Relaxed structures: Ba4As2O

In Ba4As2O, every Ba atom was replaced by Ca, Sr or Pb. Each began in the structure of Ba4As2O, and the atoms and the lattice relaxed within its symmetry.

Ba4As2O (I4mm), relaxed in PBEsol (VASP):
{"group": "I4mm", "cell": {"a": 5.057, "c": 17.389}, "sites": [["As", "2a", 0, 0, 0.1923], ["As", "2a", 0, 0, 0.4622], ["Ba", "2a", 0, 0, 0.6437], ["Ba", "2a", 0, 0, 0.9995], ["Ba", "4b", 0, 0.5, 0.3271], ["O", "2a", 0, 0, 0.8497]]}

Ba4As2O (I4mm), relaxed in LDA (SIESTA):
{"group": "I4mm", "cell": {"a": 5.027, "c": 17.24}, "sites": [["As", "2a", 0, 0, 0.1923], ["As", "2a", 0, 0, 0.4625], ["Ba", "2a", 0, 0, 0.645], ["Ba", "2a", 0, 0, 0.9997], ["Ba", "4b", 0, 0.5, 0.3267], ["O", "2a", 0, 0, 0.8487]]}

Sr4As2O (I4mm), relaxed in PBEsol (VASP):
{"group": "I4mm", "cell": {"a": 4.817, "c": 16.205}, "sites": [["As", "2a", 0, 0, 0.1928], ["As", "2a", 0, 0, 0.4646], ["O", "2a", 0, 0, 0.8302], ["Sr", "2a", 0, 0, 0.0015], ["Sr", "2a", 0, 0, 0.655], ["Sr", "4b", 0, 0.5, 0.3288]]}

Sr4As2O (I4mm), relaxed in r2SCAN (VASP):
{"group": "I4mm", "cell": {"a": 4.857, "c": 16.362}, "sites": [["As", "2a", 0, 0, 0.1928], ["As", "2a", 0, 0, 0.4649], ["O", "2a", 0, 0, 0.8285], ["Sr", "2a", 0, 0, 0.0022], ["Sr", "2a", 0, 0, 0.6556], ["Sr", "4b", 0, 0.5, 0.3288]]}

Pb4As2O (I4mm), unstable to distortion according to a learned potential, relaxed in GAM (VASP):
{"group": "I4mm", "cell": {"a": 4.923, "c": 16.843}, "sites": [["As", "2a", 0, 0, 0.1964], ["As", "2a", 0, 0, 0.4787], ["O", "2a", 0, 0, 0.8524], ["Pb", "2a", 0, 0, 0.6445], ["Pb", "2a", 0, 0, 0.9918], ["Pb", "4b", 0, 0.5, 0.3189]]}

Pb4As2O (I4mm), unstable to distortion according to a learned potential, relaxed in r2SCAN (VASP):
{"group": "I4mm", "cell": {"a": 4.764, "c": 16.344}, "sites": [["As", "2a", 0, 0, 0.1969], ["As", "2a", 0, 0, 0.4733], ["O", "2a", 0, 0, 0.8545], ["Pb", "2a", 0, 0, 0.6405], ["Pb", "2a", 0, 0, 0.9974], ["Pb", "4b", 0, 0.5, 0.3195]]}

Pb4As2O (I4mm), unstable to distortion according to a learned potential, relaxed in LDA (SIESTA):
{"group": "I4mm", "cell": {"a": 4.7, "c": 16.015}, "sites": [["As", "2a", 0, 0, 0.1938], ["As", "2a", 0, 0, 0.4696], ["O", "2a", 0, 0, 0.8528], ["Pb", "2a", 0, 0, 0.0001], ["Pb", "2a", 0, 0, 0.6435], ["Pb", "4b", 0, 0.5, 0.3208]]}

Pb4As2O (I4mm), held on the lattice of Ba4As2O, relaxed in PBEsol (VASP):
{"group": "I4mm", "cell": {"a": 5.057, "c": 17.389}, "sites": [["As", "2a", 0, 0, 0.2137], ["As", "2a", 0, 0, 0.4812], ["O", "2a", 0, 0, 0.85], ["Pb", "2a", 0, 0, 0.6377], ["Pb", "2a", 0, 0, 0.9809], ["Pb", "4b", 0, 0.5, 0.319]]}

Pb4As2O (I4mm), held on the lattice of Ba4As2O, relaxed in r2SCAN (VASP):
{"group": "I4mm", "cell": {"a": 5.13, "c": 17.557}, "sites": [["As", "2a", 0, 0, 0.2176], ["As", "2a", 0, 0, 0.4825], ["O", "2a", 0, 0, 0.8513], ["Pb", "2a", 0, 0, 0.6342], ["Pb", "2a", 0, 0, 0.9796], ["Pb", "4b", 0, 0.5, 0.3182]]}
